Relaxed structures: Si0.03125Ge0.96875/Si0.375Ge0.625 on Si0.25Ge0.75(001)

Each layer is strained to the substrate's lattice, and an alloy is one quasirandom cell.

A superlattice of the two layers (Ge74Si22), relaxed in r2SCAN:
96
Lattice="7.9139 0 0 0 7.9139 0 0 0 33.6373" pbc="T T T"
Ge 3.963 3.982 0.674
Ge 7.907 3.958 0.691
Ge 3.957 7.887 0.686
Si 7.912 7.911 0.699
Ge 1.952 0.001 2.087
Ge 1.981 3.955 2.103
Ge 5.931 3.967 2.113
Ge 5.96 7.903 2.089
Ge 1.977 1.974 3.526
Ge 5.936 1.973 3.52
Ge 1.974 5.939 3.524
Ge 5.939 5.941 3.537
Ge 3.957 1.975 4.951
Ge 7.912 1.979 4.952
Ge 0.001 5.935 4.959
Ge 3.954 5.939 4.953
Ge 0 0.001 6.379
Ge 3.956 0 6.381
Ge 0 3.955 6.38
Ge 3.956 3.956 6.383
Ge 1.978 0.001 7.805
Ge 5.936 0 7.804
Ge 1.973 3.956 7.811
Ge 5.94 3.957 7.811
Ge 1.973 1.975 9.234
Ge 5.94 1.975 9.234
Ge 1.973 5.939 9.234
Ge 5.94 5.939 9.234
Ge 3.956 1.979 10.65
Ge 0.001 1.952 10.673
Ge 3.956 5.935 10.651
Ge 0 5.963 10.674
Si 0 0.001 12.07
Ge 3.957 0.001 12.072
Ge 0.001 3.957 12.075
Ge 3.955 3.956 12.077
Ge 1.949 0 13.469
Ge 5.965 0.003 13.469
Ge 1.977 3.958 13.505
Ge 5.937 3.955 13.497
Ge 1.97 1.967 14.914
Ge 5.944 1.972 14.915
Ge 1.972 5.948 14.919
Ge 5.943 5.943 14.902
Ge 3.956 1.967 16.336
Ge 3.967 5.949 16.333
Ge 7.904 5.942 16.346
Ge 0.002 1.973 16.358
Si 3.982 0 17.72
Si 0 3.965 17.703
Si 3.959 3.959 17.682
Si 7.891 7.908 17.732
Si 5.934 0.018 19.066
Ge 5.931 3.937 19.058
Ge 1.985 3.99 19.057
Ge 1.983 7.882 19.074
Si 5.935 1.955 20.425
Ge 1.98 1.986 20.455
Si 2.006 5.929 20.479
Ge 5.91 5.961 20.459
Ge 3.992 1.98 21.829
Ge 7.879 1.98 21.836
Ge 0.026 5.933 21.847
Si 3.935 5.933 21.838
Ge 3.984 3.98 23.242
Ge 3.951 7.89 23.223
Ge 0.005 0.004 23.264
Ge 7.887 3.953 23.282
Ge 1.993 0.028 24.679
Ge 1.993 3.93 24.677
Si 5.922 3.964 24.653
Ge 5.921 7.905 24.654
Ge 5.904 2.007 26.044
Si 2.01 1.977 26.075
Ge 2.005 5.938 26.083
Ge 5.906 5.906 26.052
Ge 0.024 1.98 27.441
Si 3.936 1.982 27.441
Si 3.968 5.933 27.464
Ge 7.899 5.934 27.467
Si 3.984 0.005 28.775
Si 7.888 0.002 28.823
Si 0.004 3.956 28.815
Si 3.953 3.953 28.771
Si 5.924 0.026 30.148
Ge 1.991 7.883 30.148
Ge 5.926 3.928 30.156
Ge 1.988 3.989 30.166
Si 5.933 1.948 31.525
Ge 1.98 1.972 31.547
Ge 5.906 5.966 31.539
Si 2.007 5.943 31.568
Ge 7.881 1.947 32.934
Ge 3.988 1.971 32.922
Si 3.938 5.942 32.92
Ge 0.021 5.965 32.93
